Relaxed structures from a DFT study of Al on Ga's site at the coherent twin boundary on (111) in GaP (F-43m); a rotation twin

They can include metastable forms, forms that only their symmetry keeps from distorting, and reference structures, such as a clean host or a free molecule. Many lattices were held, and may come from another functional. Learned potentials proposed many of the starting structures, and made any amorphous part.

A periodic cell with the fault and no guest (GaP), relaxed in r2SCAN:
{"group": "P6_3mc", "cell": {"a": 3.865, "c": 37.899}, "sites": [["Ga", "2a", 0, 0, 0.0003], ["Ga", "2a", 0, 0, 0.2504], ["Ga", "2b", "1/3", "2/3", 0.1668], ["Ga", "2b", "1/3", "2/3", 0.3338], ["Ga", "2b", "1/3", "2/3", 0.5836], ["Ga", "2b", "1/3", "2/3", 0.9171], ["P", "2a", 0, 0, 0.1877], ["P", "2a", 0, 0, 0.4379], ["P", "2b", "1/3", "2/3", 0.1044], ["P", "2b", "1/3", "2/3", 0.2714], ["P", "2b", "1/3", "2/3", 0.5211], ["P", "2b", "1/3", "2/3", 0.8546]]}

A periodic cell with the fault and a point defect at one site (1 Al, 143 Ga and 144 P atoms), relaxed in r2SCAN:
288
Lattice="11.5961 -6.695 0 0 13.3901 0 0 0 37.8991" pbc="T T T"
P 9.664 -3.352 2.354
P 3.866 -0.004 2.354
P 7.732 -0.004 2.354
P 1.934 3.343 2.354
P 5.799 3.344 2.354
P 9.664 3.344 2.354
P 0.001 6.691 2.354
P 3.866 6.691 2.354
P 7.732 6.691 2.354
P 1.933 10.038 2.354
P 5.799 10.038 2.354
P 0.001 13.386 2.355
Ga 5.799 -1.12 3.143
Ga 9.664 -1.12 3.143
Ga 0.001 2.228 3.144
Ga 3.866 2.228 3.143
Ga 7.732 2.228 3.143
Ga 1.934 5.575 3.143
Ga 5.799 5.575 3.143
Ga 9.664 5.575 3.144
Ga 0.001 8.923 3.143
Ga 3.866 8.923 3.143
Ga 7.732 8.923 3.143
Ga 1.934 12.27 3.144
P 5.8 -1.12 5.51
P 9.665 -1.12 5.51
P 0.002 2.228 5.51
P 3.867 2.228 5.509
P 7.732 2.228 5.51
P 1.935 5.576 5.51
P 5.8 5.575 5.51
P 9.666 5.576 5.51
P 0.002 8.923 5.51
P 3.868 8.923 5.51
P 7.733 8.923 5.51
P 1.934 12.271 5.51
Ga 7.733 -2.235 6.299
Ga 1.936 1.113 6.299
Ga 5.8 1.112 6.299
Ga 9.665 1.113 6.299
Ga 0.002 4.46 6.299
Ga 3.867 4.46 6.299
Ga 7.733 4.46 6.299
Ga 1.935 7.807 6.299
Ga 5.8 7.807 6.299
Ga 9.665 7.809 6.299
Ga 0.002 11.154 6.299
Ga 3.867 11.155 6.299
P 9.67 -5.583 8.666
P 3.869 -2.234 8.665
P 7.733 -2.233 8.665
P 1.932 1.111 8.666
P 5.802 1.113 8.665
P 9.666 1.113 8.665
P 0.003 4.461 8.665
P 3.869 4.462 8.665
P 7.733 4.461 8.665
P 1.936 7.807 8.664
P 5.8 7.808 8.665
P 0.003 11.16 8.666
Ga 5.801 -3.35 9.459
Ga 9.665 -3.349 9.458
Ga 3.869 -0.002 9.457
Ga 7.734 -0.002 9.459
Ga 1.937 3.346 9.458
Ga 5.801 3.345 9.459
Ga 9.666 3.344 9.458
Ga 0.003 6.693 9.459
Ga 3.869 6.692 9.459
Ga 7.733 6.693 9.458
Ga 1.936 10.039 9.458
Al 0.002 13.387 9.459
P 5.801 -3.349 11.837
P 9.666 -3.349 11.837
P 0.003 -0.001 11.832
P 3.868 -0.001 11.837
P 7.733 -0.001 11.838
P 1.936 3.347 11.837
P 5.801 3.347 11.837
P 9.667 3.347 11.837
P 0.003 6.695 11.837
P 3.868 6.694 11.837
P 7.734 6.695 11.837
P 1.935 10.042 11.837
Ga 9.666 -5.58 12.629
Ga 3.868 -2.233 12.627
Ga 7.734 -2.232 12.628
Ga 1.936 1.115 12.63
Ga 5.801 1.115 12.628
Ga 9.666 1.115 12.628
Ga 0.003 4.462 12.627
Ga 3.868 4.462 12.628
Ga 7.734 4.463 12.627
Ga 1.935 7.81 12.628
Ga 5.801 7.81 12.628
Ga 0.003 11.158 12.63
P 9.665 -5.577 14.994
P 3.867 -2.231 14.993
P 7.733 -2.23 14.993
P 1.935 1.117 14.994
P 5.8 1.117 14.993
P 9.665 1.117 14.993
P 0.002 4.465 14.993
P 3.868 4.464 14.993
P 7.733 4.464 14.992
P 1.935 7.812 14.993
P 5.8 7.812 14.994
P 0.002 11.16 14.994
Ga 7.733 -4.462 15.782
Ga 1.935 -1.115 15.782
Ga 5.8 -1.114 15.782
Ga 9.665 -1.115 15.782
Ga 0.002 2.233 15.782
Ga 3.867 2.233 15.782
Ga 7.733 2.233 15.782
Ga 1.935 5.58 15.781
Ga 5.8 5.58 15.782
Ga 9.665 5.58 15.782
Ga 0.002 8.928 15.782
Ga 3.867 8.928 15.782
P 7.731 -4.46 18.149
P 1.933 -1.113 18.148
P 5.798 -1.113 18.148
P 9.664 -1.113 18.148
P 0 2.235 18.148
P 3.866 2.234 18.149
P 7.731 2.235 18.149
P 1.933 5.582 18.148
P 5.799 5.582 18.149
P 9.664 5.582 18.148
P 0 8.929 18.149
P 3.866 8.93 18.149
Ga 5.798 -3.345 18.938
Ga 9.664 -3.345 18.937
Ga 0 0.003 18.937
Ga 3.866 0.003 18.937
Ga 7.731 0.003 18.937
Ga 1.933 3.35 18.937
Ga 5.798 3.35 18.938
Ga 9.664 3.35 18.937
Ga 0 6.698 18.938
Ga 3.866 6.698 18.937
Ga 7.731 6.698 18.937
Ga 1.933 10.045 18.937
P 11.595 -6.691 21.304
P 5.797 -3.343 21.305
P 9.662 -3.343 21.304
P 3.864 0.004 21.304
P 7.73 0.004 21.304
P 11.595 0.004 21.305
P 1.932 3.352 21.304
P 5.797 3.352 21.305
P 9.662 3.352 21.304
P 3.864 6.699 21.304
P 7.729 6.699 21.304
P 1.932 10.047 21.304
Ga 9.662 -5.575 22.093
Ga 3.864 -2.227 22.093
Ga 7.73 -2.227 22.093
Ga 11.595 -2.228 22.093
Ga 1.931 1.12 22.093
Ga 5.797 1.12 22.093
Ga 9.662 1.12 22.093
Ga 3.864 4.468 22.093
Ga 7.73 4.468 22.093
Ga 11.595 4.467 22.093
Ga 1.932 7.815 22.093
Ga 5.797 7.815 22.093
P 9.661 -5.575 24.459
P 3.863 -2.228 24.46
P 7.728 -2.227 24.46
P 11.594 -2.227 24.459
P 1.93 1.12 24.459
P 5.796 1.12 24.46
P 9.661 1.12 24.46
P 3.863 4.468 24.46
P 7.728 4.468 24.46
P 11.594 4.468 24.459
P 1.93 7.815 24.46
P 5.796 7.815 24.46
Ga 7.729 -4.459 25.248
Ga 11.594 -4.459 25.248
Ga 1.93 -1.112 25.248
Ga 5.796 -1.111 25.248
Ga 9.661 -1.112 25.248
Ga 3.863 2.236 25.248
Ga 7.728 2.236 25.248
Ga 11.594 2.236 25.248
Ga 1.93 5.583 25.248
Ga 5.795 5.584 25.248
Ga 9.661 5.583 25.248
Ga 3.863 8.931 25.248
P 7.728 -4.46 27.614
P 11.593 -4.46 27.614
P 1.93 -1.113 27.614
P 5.795 -1.113 27.614
P 9.66 -1.113 27.614
P 3.862 2.235 27.614
P 7.728 2.235 27.614
P 11.593 2.235 27.614
P 1.93 5.582 27.614
P 5.795 5.582 27.614
P 9.66 5.582 27.614
P 3.862 8.93 27.614
Ga 11.593 -6.692 28.408
Ga 5.795 -3.345 28.408
Ga 9.66 -3.345 28.408
Ga 3.862 0.003 28.408
Ga 7.728 0.003 28.408
Ga 11.593 0.003 28.408
Ga 1.929 3.351 28.408
Ga 5.795 3.351 28.408
Ga 9.66 3.351 28.408
Ga 3.862 6.698 28.408
Ga 7.728 6.698 28.408
Ga 1.929 10.046 28.408
P 11.593 -6.694 30.786
P 5.795 -3.346 30.787
P 9.66 -3.346 30.786
P 3.862 0.001 30.786
P 7.728 0.001 30.786
P 11.593 0.001 30.786
P 1.93 3.349 30.786
P 5.795 3.349 30.787
P 9.66 3.349 30.786
P 3.862 6.696 30.786
P 7.728 6.696 30.786
P 1.93 10.044 30.786
Ga 7.728 -4.462 31.577
Ga 11.593 -4.462 31.577
Ga 1.93 -1.115 31.577
Ga 5.795 -1.114 31.577
Ga 9.66 -1.115 31.577
Ga 3.862 2.233 31.577
Ga 7.728 2.233 31.577
Ga 11.593 2.233 31.577
Ga 1.93 5.58 31.577
Ga 5.795 5.581 31.577
Ga 9.661 5.58 31.577
Ga 3.862 8.928 31.577
P 11.594 -4.465 33.942
P 5.796 -1.117 33.942
P 9.661 -1.117 33.942
P 3.863 2.231 33.942
P 7.728 2.231 33.943
P 11.594 2.23 33.942
P 1.93 5.578 33.942
P 5.796 5.578 33.942
P 9.661 5.578 33.942
P 3.863 8.926 33.942
P 7.729 8.926 33.942
P 1.93 12.273 33.942
Ga 7.729 -2.233 34.731
Ga 11.594 -2.233 34.73
Ga 1.931 1.115 34.731
Ga 5.796 1.115 34.731
Ga 9.661 1.115 34.731
Ga 3.863 4.462 34.731
Ga 7.729 4.462 34.731
Ga 11.594 4.462 34.731
Ga 1.931 7.81 34.731
Ga 5.796 7.81 34.731
Ga 9.661 7.81 34.731
Ga 3.863 11.157 34.731
P 7.73 -2.234 37.098
P 1.932 1.113 37.097
P 5.797 1.113 37.098
P 9.663 1.113 37.097
P -0.001 4.46 37.097
P 3.864 4.461 37.098
P 7.73 4.461 37.098
P 1.932 7.808 37.097
P 5.797 7.808 37.098
P 9.663 7.808 37.098
P -0.001 11.156 37.098
P 3.864 11.156 37.097
Ga 9.663 -3.35 37.886
Ga 3.865 -0.003 37.886
Ga 7.73 -0.003 37.886
Ga 1.932 3.345 37.886
Ga 5.797 3.345 37.887
Ga 9.663 3.345 37.886
Ga -0.001 6.692 37.887
Ga 3.865 6.692 37.886
Ga 7.73 6.692 37.886
Ga 1.932 10.04 37.886
Ga 5.797 10.04 37.887
Ga -0.001 13.387 37.887

A periodic cell with the fault and a point defect at one site (1 Al, 143 Ga and 144 P atoms), relaxed in r2SCAN:
288
Lattice="11.5961 -6.695 0 0 13.3901 0 0 0 37.8991" pbc="T T T"
P 5.798 -3.347 2.355
P 9.664 -3.347 2.354
P 0 0.001 2.355
P 3.866 0 2.355
P 7.731 0.001 2.355
P 1.933 3.348 2.354
P 5.799 3.348 2.355
P 9.664 3.348 2.355
P 0 6.695 2.355
P 3.866 6.695 2.355
P 7.731 6.696 2.355
P 1.933 10.043 2.354
Ga 7.731 -4.463 3.144
Ga 1.934 -1.116 3.143
Ga 5.799 -1.115 3.144
Ga 9.664 -1.115 3.144
Ga 0 2.233 3.143
Ga 3.866 2.232 3.143
Ga 7.732 2.232 3.144
Ga 1.933 5.579 3.144
Ga 5.799 5.58 3.144
Ga 9.664 5.58 3.144
Ga 0.001 8.927 3.144
Ga 3.866 8.927 3.144
P 7.73 -4.463 5.51
P 1.933 -1.116 5.51
P 5.798 -1.116 5.511
P 9.663 -1.116 5.51
P 0 2.232 5.51
P 3.866 2.232 5.51
P 7.731 2.232 5.511
P 1.933 5.579 5.51
P 5.798 5.579 5.511
P 9.663 5.58 5.511
P 0 8.927 5.511
P 3.865 8.927 5.511
Ga 9.663 -5.578 6.299
Ga 3.865 -2.231 6.299
Ga 7.731 -2.231 6.299
Ga 1.933 1.116 6.298
Ga 5.798 1.116 6.299
Ga 9.663 1.116 6.299
Ga 0 4.463 6.299
Ga 3.865 4.464 6.299
Ga 7.731 4.464 6.299
Ga 1.933 7.811 6.299
Ga 5.798 7.811 6.299
Ga 0 11.159 6.299
P 9.662 -5.578 8.664
P 3.865 -2.232 8.665
P 7.73 -2.231 8.665
P 1.932 1.116 8.663
P 5.798 1.116 8.665
P 9.663 1.116 8.665
P -0.001 4.463 8.665
P 3.865 4.463 8.665
P 7.73 4.463 8.665
P 1.933 7.81 8.665
P 5.798 7.81 8.665
P 0 11.158 8.665
Ga 5.798 -3.348 9.459
Ga 9.663 -3.347 9.459
Ga 3.866 -0.001 9.458
Ga 7.731 0 9.459
Ga 1.932 3.349 9.458
Ga 5.798 3.347 9.46
Ga 9.663 3.347 9.459
Ga 0 6.695 9.459
Ga 3.865 6.695 9.459
Ga 7.731 6.695 9.459
Ga 11.594 6.695 9.457
Ga 1.932 10.042 9.459
P 5.798 -3.349 11.837
P 9.663 -3.347 11.837
P 0.001 0.001 11.837
P 3.862 0 11.838
P 7.731 0 11.837
P 11.595 0.001 11.838
P 1.932 3.345 11.838
P 5.797 3.347 11.838
P 9.663 3.347 11.837
P 3.866 6.696 11.837
P 7.73 6.695 11.838
P 1.932 10.042 11.837
Ga 7.73 -2.232 12.628
Al 1.931 1.115 12.621
Ga 5.798 1.114 12.628
Ga 9.662 1.116 12.629
Ga -0.001 4.465 12.627
Ga 3.864 4.465 12.627
Ga 7.73 4.463 12.628
Ga 11.595 4.462 12.628
Ga 1.932 7.81 12.628
Ga 5.798 7.81 12.629
Ga 9.661 7.81 12.627
Ga 3.866 11.157 12.628
P 9.662 -5.579 14.993
P 3.864 -2.232 14.994
P 7.731 -2.232 14.993
P 1.933 1.116 14.984
P 5.798 1.115 14.993
P 9.663 1.115 14.994
P 0 4.462 14.993
P 3.865 4.463 14.993
P 7.73 4.463 14.994
P 1.932 7.81 14.994
P 5.797 7.81 14.994
P -0.001 11.157 14.994
Ga 1.932 -1.114 15.781
Ga 5.798 -1.116 15.781
Ga 9.663 -1.117 15.782
Ga 0.001 2.23 15.781
Ga 3.864 2.23 15.782
Ga 7.73 2.231 15.782
Ga 1.932 5.579 15.781
Ga 5.797 5.578 15.782
Ga 9.663 5.579 15.782
Ga -0.001 8.926 15.782
Ga 3.864 8.927 15.782
Ga 7.73 8.926 15.782
P 7.73 -4.464 18.149
P 11.595 -4.464 18.147
P 5.797 -1.116 18.148
P 9.663 -1.116 18.149
P 3.864 2.231 18.149
P 7.73 2.231 18.149
P 11.595 2.231 18.149
P 1.932 5.579 18.148
P 5.797 5.579 18.149
P 9.662 5.579 18.148
P 3.864 8.926 18.148
P 1.932 12.273 18.148
Ga 5.797 -3.348 18.938
Ga 9.662 -3.348 18.937
Ga -0.001 -0.001 18.937
Ga 3.864 -0.001 18.937
Ga 7.73 0 18.937
Ga 1.931 3.347 18.937
Ga 5.797 3.347 18.938
Ga 9.662 3.347 18.938
Ga -0.001 6.694 18.938
Ga 3.864 6.695 18.937
Ga 7.73 6.694 18.937
Ga 1.931 10.042 18.937
P 5.798 -3.348 21.305
P 9.663 -3.348 21.304
P -0.001 0 21.304
P 3.864 -0.001 21.304
P 7.73 0 21.304
P 1.932 3.347 21.304
P 5.797 3.347 21.305
P 9.663 3.348 21.305
P -0.001 6.695 21.305
P 3.865 6.695 21.304
P 7.73 6.695 21.304
P 1.932 10.042 21.304
Ga 9.663 -5.579 22.093
Ga 3.864 -2.232 22.093
Ga 7.73 -2.232 22.093
Ga 1.932 1.115 22.093
Ga 5.797 1.115 22.093
Ga 9.662 1.116 22.093
Ga -0.001 4.463 22.093
Ga 3.864 4.463 22.093
Ga 7.73 4.463 22.093
Ga 1.932 7.811 22.093
Ga 5.797 7.81 22.093
Ga -0.001 11.158 22.093
P 9.663 -5.579 24.46
P 3.865 -2.232 24.46
P 7.73 -2.232 24.46
P 1.932 1.115 24.46
P 5.797 1.116 24.46
P 9.663 1.116 24.46
P -0.001 4.463 24.46
P 3.865 4.463 24.46
P 7.73 4.463 24.46
P 1.932 7.811 24.46
P 5.798 7.811 24.46
P -0.001 11.158 24.46
Ga 7.73 -4.464 25.249
Ga 1.933 -1.116 25.249
Ga 5.797 -1.116 25.248
Ga 9.663 -1.116 25.249
Ga 0 2.232 25.249
Ga 3.864 2.231 25.249
Ga 7.73 2.231 25.249
Ga 1.932 5.579 25.249
Ga 5.797 5.579 25.249
Ga 9.663 5.579 25.249
Ga -0.001 8.927 25.249
Ga 3.865 8.926 25.248
P 7.731 -4.463 27.614
P 1.932 -1.116 27.614
P 5.798 -1.116 27.614
P 9.663 -1.116 27.614
P 0 2.232 27.614
P 3.865 2.232 27.614
P 7.731 2.232 27.614
P 1.932 5.579 27.614
P 5.798 5.579 27.614
P 9.663 5.579 27.615
P 0 8.927 27.614
P 3.865 8.927 27.614
Ga 5.798 -3.348 28.408
Ga 9.663 -3.347 28.408
Ga 0 0 28.409
Ga 3.865 0 28.408
Ga 7.73 0 28.408
Ga 1.932 3.348 28.408
Ga 5.798 3.348 28.408
Ga 9.663 3.348 28.408
Ga 0 6.695 28.408
Ga 3.865 6.695 28.408
Ga 7.73 6.695 28.408
Ga 1.932 10.043 28.408
P 5.798 -3.347 30.787
P 9.663 -3.347 30.787
P 0 0 30.787
P 3.865 0 30.787
P 7.731 0 30.787
P 1.933 3.348 30.787
P 5.798 3.348 30.787
P 9.663 3.348 30.787
P 0 6.696 30.787
P 3.865 6.695 30.787
P 7.731 6.695 30.787
P 1.933 10.043 30.787
Ga 7.731 -4.463 31.578
Ga 1.933 -1.116 31.578
Ga 5.798 -1.115 31.577
Ga 9.663 -1.115 31.577
Ga 0 2.232 31.578
Ga 3.865 2.232 31.577
Ga 7.731 2.232 31.577
Ga 1.933 5.58 31.577
Ga 5.798 5.58 31.577
Ga 9.663 5.58 31.578
Ga 0 8.927 31.578
Ga 3.865 8.927 31.577
P 7.731 -4.463 33.943
P 1.933 -1.115 33.943
P 5.798 -1.115 33.943
P 9.663 -1.115 33.943
P 0 2.232 33.943
P 3.865 2.232 33.943
P 7.731 2.232 33.943
P 1.933 5.58 33.943
P 5.798 5.58 33.943
P 9.663 5.58 33.943
P 0 8.927 33.943
P 3.865 8.927 33.943
Ga 9.663 -5.578 34.731
Ga 3.865 -2.231 34.731
Ga 7.731 -2.231 34.731
Ga 1.933 1.117 34.731
Ga 5.798 1.116 34.731
Ga 9.663 1.117 34.731
Ga 0 4.464 34.731
Ga 3.865 4.464 34.731
Ga 7.731 4.464 34.731
Ga 1.933 7.812 34.731
Ga 5.798 7.811 34.731
Ga 0 11.159 34.731
P 9.664 -5.578 37.098
P 3.866 -2.231 37.098
P 7.731 -2.231 37.098
P 1.933 1.117 37.098
P 5.798 1.117 37.098
P 9.664 1.117 37.098
P 0 4.464 37.098
P 3.866 4.464 37.098
P 7.731 4.464 37.098
P 1.933 7.811 37.098
P 5.798 7.812 37.098
P 0 11.159 37.098
Ga 5.798 -3.347 37.888
Ga 9.664 -3.347 37.886
Ga 0 0.001 37.888
Ga 3.866 0.001 37.887
Ga 7.731 0.001 37.887
Ga 1.933 3.348 37.886
Ga 5.798 3.348 37.887
Ga 9.664 3.348 37.887
Ga 0 6.696 37.887
Ga 3.866 6.696 37.887
Ga 7.731 6.696 37.887
Ga 1.933 10.043 37.886

A periodic cell with the fault and a point defect at one site (1 Al, 143 Ga and 144 P atoms), relaxed in r2SCAN:
288
Lattice="11.5961 -6.695 0 0 13.3901 0 0 0 37.8991" pbc="T T T"
P 5.798 -3.348 2.355
P 9.662 -3.348 2.353
P -0.001 -0.001 2.354
P 3.865 0 2.354
P 7.731 0 2.354
P 1.932 3.347 2.354
P 5.797 3.347 2.354
P 9.662 3.348 2.355
P -0.001 6.695 2.355
P 3.864 6.695 2.354
P 7.729 6.695 2.354
P 1.932 10.042 2.354
Ga 7.73 -4.464 3.144
Ga 11.594 -4.463 3.142
Ga 1.932 -1.117 3.143
Ga 5.798 -1.115 3.143
Ga 9.663 -1.116 3.143
Ga 3.865 2.232 3.143
Ga 7.73 2.231 3.144
Ga 1.932 5.579 3.144
Ga 5.797 5.579 3.143
Ga 9.662 5.579 3.144
Ga -0.001 8.928 3.143
Ga 3.864 8.927 3.143
P 7.729 -4.463 5.511
P 1.93 -1.11 5.511
P 5.797 -1.116 5.51
P 9.662 -1.115 5.51
P 0.002 2.23 5.511
P 3.859 2.23 5.512
P 7.729 2.232 5.511
P 11.594 2.232 5.51
P 1.931 5.58 5.51
P 5.796 5.58 5.51
P 9.661 5.58 5.511
P 3.864 8.927 5.51
Ga 9.661 -5.578 6.298
Ga 3.863 -2.232 6.298
Ga 7.73 -2.231 6.299
Ga 11.594 -2.231 6.299
Al 1.931 1.117 6.299
Ga 5.797 1.117 6.299
Ga 9.662 1.116 6.299
Ga 3.864 4.464 6.298
Ga 7.729 4.464 6.299
Ga 11.594 4.463 6.299
Ga 1.931 7.812 6.299
Ga 5.796 7.811 6.299
P 9.662 -5.579 8.665
P 7.73 -2.232 8.665
P 11.594 -2.232 8.665
P 1.931 1.116 8.661
P 5.797 1.116 8.665
P 9.662 1.116 8.665
P 3.863 4.464 8.665
P 7.729 4.463 8.665
P 11.594 4.463 8.665
P 1.931 7.811 8.665
P 5.796 7.811 8.665
P 3.864 11.158 8.664
Ga 11.595 -6.695 9.46
Ga 5.797 -3.347 9.459
Ga 9.662 -3.347 9.459
Ga 3.864 0 9.46
Ga 7.73 0 9.459
Ga 11.595 0 9.459
Ga 1.931 3.347 9.46
Ga 5.796 3.348 9.459
Ga 9.662 3.347 9.459
Ga 3.864 6.695 9.459
Ga 7.729 6.695 9.459
Ga 1.931 10.043 9.459
P 5.796 -3.348 11.837
P 9.662 -3.348 11.838
P 3.864 -0.001 11.838
P 7.729 0 11.837
P 11.595 0 11.838
P 1.931 3.347 11.838
P 5.796 3.347 11.837
P 9.661 3.347 11.837
P 3.864 6.695 11.837
P 7.729 6.695 11.837
P 11.594 6.694 11.838
P 1.931 10.042 11.838
Ga 7.729 -2.232 12.628
Ga 11.594 -2.232 12.628
Ga 1.931 1.115 12.627
Ga 5.796 1.115 12.628
Ga 9.661 1.115 12.628
Ga 3.863 4.463 12.628
Ga 7.729 4.463 12.628
Ga 11.594 4.462 12.628
Ga 1.931 7.811 12.628
Ga 5.796 7.811 12.628
Ga 9.661 7.811 12.628
Ga 3.863 11.158 12.628
P 9.662 -5.58 14.993
P 3.864 -2.232 14.994
P 7.729 -2.232 14.993
P 11.595 -2.232 14.993
P 1.931 1.115 14.993
P 5.797 1.116 14.993
P 9.662 1.116 14.993
P 3.864 4.463 14.993
P 7.729 4.463 14.993
P 11.595 4.463 14.993
P 1.931 7.81 14.994
P 5.797 7.811 14.993
Ga 7.73 -4.464 15.782
Ga 11.595 -4.464 15.781
Ga 1.931 -1.116 15.782
Ga 5.797 -1.116 15.782
Ga 9.662 -1.116 15.782
Ga 3.864 2.231 15.782
Ga 7.73 2.231 15.782
Ga 11.595 2.231 15.782
Ga 1.932 5.579 15.782
Ga 5.797 5.579 15.782
Ga 9.662 5.579 15.782
Ga 3.864 8.926 15.782
P 7.73 -4.464 18.149
P 1.932 -1.116 18.148
P 5.798 -1.116 18.148
P 9.663 -1.116 18.148
P 0 2.231 18.148
P 3.865 2.231 18.148
P 7.73 2.231 18.149
P 1.932 5.579 18.148
P 5.798 5.579 18.148
P 9.663 5.579 18.148
P 0 8.926 18.149
P 3.865 8.926 18.149
Ga 5.798 -3.348 18.938
Ga 9.663 -3.348 18.937
Ga 0 0 18.938
Ga 3.865 0 18.937
Ga 7.73 0 18.937
Ga 1.932 3.347 18.937
Ga 5.798 3.347 18.938
Ga 9.663 3.347 18.937
Ga 0 6.695 18.938
Ga 3.865 6.694 18.937
Ga 7.731 6.695 18.937
Ga 1.932 10.042 18.937
P 5.799 -3.348 21.305
P 9.664 -3.348 21.304
P 0.001 -0.001 21.305
P 3.866 -0.001 21.304
P 7.732 -0.001 21.304
P 1.933 3.347 21.304
P 5.799 3.347 21.305
P 9.664 3.347 21.304
P 0.001 6.695 21.305
P 3.866 6.695 21.304
P 7.732 6.694 21.304
P 1.933 10.042 21.304
Ga 9.664 -5.58 22.093
Ga 3.866 -2.232 22.093
Ga 7.732 -2.232 22.093
Ga 1.934 1.115 22.093
Ga 5.799 1.115 22.093
Ga 9.664 1.115 22.093
Ga 0.001 4.462 22.093
Ga 3.866 4.463 22.093
Ga 7.732 4.463 22.093
Ga 1.934 7.81 22.093
Ga 5.799 7.81 22.093
Ga 0.001 11.157 22.093
P 9.665 -5.58 24.46
P 3.867 -2.232 24.46
P 7.732 -2.232 24.46
P 1.934 1.115 24.46
P 5.8 1.115 24.46
P 9.665 1.115 24.46
P 0.001 4.463 24.46
P 3.867 4.463 24.46
P 7.732 4.463 24.46
P 1.934 7.81 24.46
P 5.8 7.81 24.46
P 0.001 11.158 24.46
Ga 7.732 -4.464 25.248
Ga 1.934 -1.117 25.248
Ga 5.8 -1.116 25.249
Ga 9.665 -1.117 25.249
Ga 0.002 2.231 25.248
Ga 3.867 2.231 25.248
Ga 7.732 2.231 25.248
Ga 1.934 5.578 25.248
Ga 5.8 5.579 25.249
Ga 9.665 5.578 25.249
Ga 0.002 8.926 25.249
Ga 3.867 8.926 25.249
P 7.732 -4.464 27.614
P 1.934 -1.116 27.614
P 5.8 -1.116 27.614
P 9.665 -1.116 27.614
P 0.001 2.232 27.614
P 3.867 2.232 27.614
P 7.732 2.231 27.614
P 1.934 5.579 27.614
P 5.8 5.579 27.614
P 9.665 5.579 27.614
P 0.001 8.927 27.614
P 3.867 8.927 27.614
Ga 5.799 -3.348 28.409
Ga 9.665 -3.348 28.408
Ga 0.001 0 28.408
Ga 3.867 0 28.408
Ga 7.732 0 28.408
Ga 1.934 3.347 28.408
Ga 5.799 3.347 28.408
Ga 9.665 3.347 28.408
Ga 0.001 6.695 28.409
Ga 3.867 6.695 28.408
Ga 7.732 6.695 28.408
Ga 1.934 10.042 28.408
P 5.8 -3.348 30.787
P 9.665 -3.348 30.787
P 0.002 0 30.787
P 3.867 0 30.786
P 7.733 0 30.787
P 1.935 3.347 30.786
P 5.8 3.347 30.787
P 9.665 3.347 30.787
P 0.002 6.695 30.787
P 3.867 6.695 30.787
P 7.733 6.695 30.787
P 1.935 10.042 30.787
Ga 7.733 -4.464 31.577
Ga 1.935 -1.116 31.577
Ga 5.8 -1.116 31.577
Ga 9.665 -1.116 31.577
Ga 0.002 2.232 31.577
Ga 3.867 2.231 31.577
Ga 7.733 2.231 31.577
Ga 1.935 5.579 31.577
Ga 5.8 5.579 31.577
Ga 9.665 5.579 31.577
Ga 0.002 8.927 31.577
Ga 3.867 8.926 31.577
P 7.732 -4.464 33.943
P 1.934 -1.116 33.943
P 5.799 -1.116 33.942
P 9.665 -1.116 33.943
P 0.001 2.231 33.942
P 3.867 2.231 33.942
P 7.732 2.231 33.943
P 1.934 5.579 33.942
P 5.8 5.579 33.943
P 9.665 5.579 33.942
P 0.001 8.926 33.943
P 3.867 8.926 33.943
Ga 9.665 -5.58 34.731
Ga 3.867 -2.232 34.731
Ga 7.732 -2.232 34.731
Ga 1.934 1.116 34.731
Ga 5.799 1.115 34.731
Ga 9.665 1.115 34.731
Ga 0.001 4.463 34.731
Ga 3.867 4.463 34.731
Ga 7.733 4.463 34.731
Ga 1.934 7.81 34.731
Ga 5.799 7.81 34.731
Ga 0.001 11.158 34.731
P 9.664 -5.58 37.098
P 3.866 -2.232 37.098
P 7.731 -2.232 37.098
P 1.933 1.116 37.097
P 5.798 1.115 37.098
P 9.664 1.115 37.098
P 0 4.463 37.098
P 3.866 4.463 37.098
P 7.731 4.463 37.098
P 1.933 7.81 37.098
P 5.798 7.811 37.098
P 0 11.158 37.098
Ga 5.798 -3.348 37.887
Ga 9.663 -3.348 37.886
Ga 0 0 37.887
Ga 3.866 0 37.886
Ga 7.731 0 37.886
Ga 1.933 3.347 37.886
Ga 5.798 3.347 37.887
Ga 9.664 3.347 37.887
Ga 0 6.695 37.887
Ga 3.866 6.695 37.886
Ga 7.731 6.695 37.886
Ga 1.933 10.042 37.886
